Relaxed crystal structures

Bi2Se3 (R-3m), relaxed in HSE06+D3:
{"group": "R-3m", "cell": {"a": 4.089, "c": 28.865}, "sites": [["Bi", "6c", 0, 0, 0.3996], ["Se", "3a", 0, 0, 0], ["Se", "6c", 0, 0, 0.2137]]}

LaSe2 (P21/c), relaxed in HSE06+D3:
{"group": "P2_1/c", "cell": {"a": 8.45, "b": 4.194, "c": 8.379, "beta": 90}, "sites": [["La", "4e", 0.2759, 0.2222, 0.1275], ["Se", "4e", 0.6347, 0.2428, 0.125], ["Se", "4e", -0.0019, 0.1768, 0.3843]]}

La4O4Se3 (Amm2), relaxed in HSE06+D3:
{"group": "Amm2", "cell": {"a": 8.42, "b": 4.054, "c": 13.007}, "sites": [["La", "2a", 0, 0, 0.091], ["La", "2b", 0.5, 0, 0.0734], ["La", "4c", 0.2367, 0.5, 0.9042], ["O", "4c", 0.2438, 0, 0.0005], ["O", "2a", 0, 0.5, 0.0031], ["O", "2b", 0.5, 0.5, -0.0254], ["Se", "2a", 0, 0.5, 0.2776], ["Se", "4c", 0.3531, 0.5, 0.233]]}

LaOSe (Cmce), relaxed in HSE06+D3:
{"group": "Cmce", "cell": {"a": 13.385, "b": 5.993, "c": 5.988}, "sites": [["La", "8d", 0.3342, 0, 0], ["O", "8e", 0.25, 0.2559, 0.25], ["Se", "8f", 0, 0.1392, 0.1396]]}

Bi2Se3 (P-3m1), relaxed in HSE06+D3:
{"group": "P-3m1", "cell": {"a": 4.077, "c": 9.705}, "sites": [["Se", "1a", 0, 0, 0], ["Bi", "2d", "1/3", "2/3", 0.1969], ["Se", "2d", "1/3", "2/3", 0.6431]]}

Bi2Se3 (R-3m), relaxed in HSE06+D3:
{"group": "R-3m", "cell": {"a": 4.064, "c": 31.219}, "sites": [["Se", "3a", 0, 0, 0], ["Bi", "6c", 0, 0, 0.2718], ["Se", "6c", 0, 0, 0.4449]]}

BiSe2 (C2/m), relaxed in HSE06+D3:
{"group": "C2/m", "cell": {"a": 15.214, "b": 4.135, "c": 5.731, "beta": 112.1}, "sites": [["Bi", "4i", 0.1511, 0, 0.0885], ["Se", "4i", 0.2113, 0, 0.6999], ["Se", "4i", 0.514, 0, 0.8077]]}

Bi2Se3 (C2/m), relaxed in HSE06+D3:
{"group": "C2/m", "cell": {"a": 14.33, "b": 4.063, "c": 9.656, "beta": 97.37}, "sites": [["Bi", "4i", 0.6165, 0, 0.4696], ["Bi", "4i", 0.1839, 0, 0.1273], ["Se", "4i", 0.0263, 0, 0.3015], ["Se", "4i", 0.7707, 0, 0.3388], ["Se", "4i", 0.3743, 0, 0.064]]}

LaBiOSe2 (R-3m), relaxed in HSE06+D3:
{"group": "R-3m", "cell": {"a": 4.053, "c": 49.835}, "sites": [["La", "6c", 0, 0, 0.3033], ["Bi", "6c", 0, 0, 0.443], ["O", "6c", 0, 0, 0.351], ["Se", "6c", 0, 0, 0.0709], ["Se", "6c", 0, 0, 0.1924]]}

LaBi3O2Se4 (R3m), relaxed in HSE06+D3:
{"group": "R3m", "cell": {"a": 4.037, "c": 49.506}, "sites": [["La", "3a", 0, 0, 0.3032], ["Bi", "3a", 0, 0, 0.6961], ["Bi", "3a", 0, 0, 0.4404], ["Bi", "3a", 0, 0, 0.5561], ["O", "3a", 0, 0, 0.3505], ["O", "3a", 0, 0, 0.6491], ["Se", "3a", 0, 0, 0.0682], ["Se", "3a", 0, 0, 0.9286], ["Se", "3a", 0, 0, 0.8055], ["Se", "3a", 0, 0, 0.1912]]}

La4O4Se3 (C2/m), relaxed in r2SCAN+D4:
{"group": "C2/m", "cell": {"a": 13.224, "b": 4.1, "c": 8.482, "beta": 93.24}, "sites": [["La", "4i", 0.1682, 0.5, 0.1273], ["La", "4i", 0.1548, 0.5, 0.6068], ["O", "4i", 0.2663, 0, 0.1307], ["O", "4i", 0.2439, 0, 0.6197], ["Se", "2a", 0, 0, 0], ["Se", "4i", 0.0278, 0, 0.3173]]}

LaBiOSe2 (P21/m), relaxed in r2SCAN+D4:
{"group": "P2_1/m", "cell": {"a": 4.133, "b": 4.123, "c": 14.714, "beta": 91.03}, "sites": [["La", "2e", 0.2551, 0.25, 0.0824], ["Bi", "2e", 0.2286, 0.25, 0.6338], ["O", "2e", 0.7499, 0.25, 0.0001], ["Se", "2e", 0.2441, 0.25, 0.3979], ["Se", "2e", 0.2377, 0.25, 0.8124]]}

Bi2Se3 (P21/m), relaxed in HSE06+D3:
{"group": "P2_1/m", "cell": {"a": 5.897, "b": 4.096, "c": 11.444, "beta": 100.27}, "sites": [["Bi", "2e", 0.0112, 0.25, 0.3423], ["Bi", "2e", 0.2982, 0.75, 0.0744], ["Se", "2e", 0.26, 0.75, 0.4666], ["Se", "2e", 0.4318, 0.25, 0.2369], ["Se", "2e", 0.8763, 0.75, 0.1261]]}
